Relaxed surfaces of MgZr2S4 (Cmmm)

Miller indices refer to the conventional cell with roughly a = 7.3 Å, b = 10.2 Å, c = 3.7 Å. A slab's termination, or an adsorbate's site, needn't be the most stable one. Unless it was free, the lattice is the bulk crystal's, which may come from another functional.

A (201) slab (3 Mg, 12 S and 6 Zr atoms), relaxed in r2SCAN:
21
Lattice="7.2867 0 0 0.1751 7.2846 0 0 0 20.3187" pbc="T T F"
S 5.503 5.372 7.265
S 5.503 1.803 7.477
S 1.915 1.869 7.54
S 1.935 5.458 7.477
Mg 3.736 3.648 7.709
Zr 7.33 3.67 7.747
Zr 3.845 7.239 7.747
S 0.051 0.05 10.114
Mg 1.859 1.815 10.159
Zr 5.502 1.815 10.159
S 3.666 3.579 10.205
S 7.274 3.732 10.159
Zr 1.946 5.457 10.159
S 3.906 7.182 10.159
Zr 7.334 3.675 12.571
Zr 3.85 7.244 12.571
Mg 7.443 7.266 12.61
S 1.803 1.76 12.778
S 5.502 1.826 12.842
S 1.958 5.456 12.842
S 5.676 5.542 13.054

A (201) slab with H added as an adsorbate (1 H, 3 Mg, 12 S and 6 Zr atoms), relaxed in r2SCAN with the first 14 atoms held:
22
Lattice="7.2867 0 0 0.1751 7.2846 0 0 0 20.3187" pbc="T T F"
S 5.503 5.372 6.015
S 5.503 1.803 6.227
S 1.935 5.458 6.227
S 1.915 1.869 6.29
Mg 3.736 3.648 6.459
Zr 7.33 3.67 6.497
Zr 3.845 7.239 6.497
S 0.051 0.05 8.864
Mg 1.859 1.815 8.909
Zr 5.502 1.815 8.909
S 7.274 3.732 8.909
Zr 1.946 5.457 8.909
S 3.906 7.182 8.909
S 3.666 3.579 8.955
Zr 7.328 3.676 11.33
Mg 7.447 7.268 11.384
S 1.782 1.773 11.515
S 5.51 1.836 11.566
S 1.947 5.436 11.561
Zr 3.843 7.244 11.594
S 5.693 5.517 11.787
H 3.534 0.071 13.43
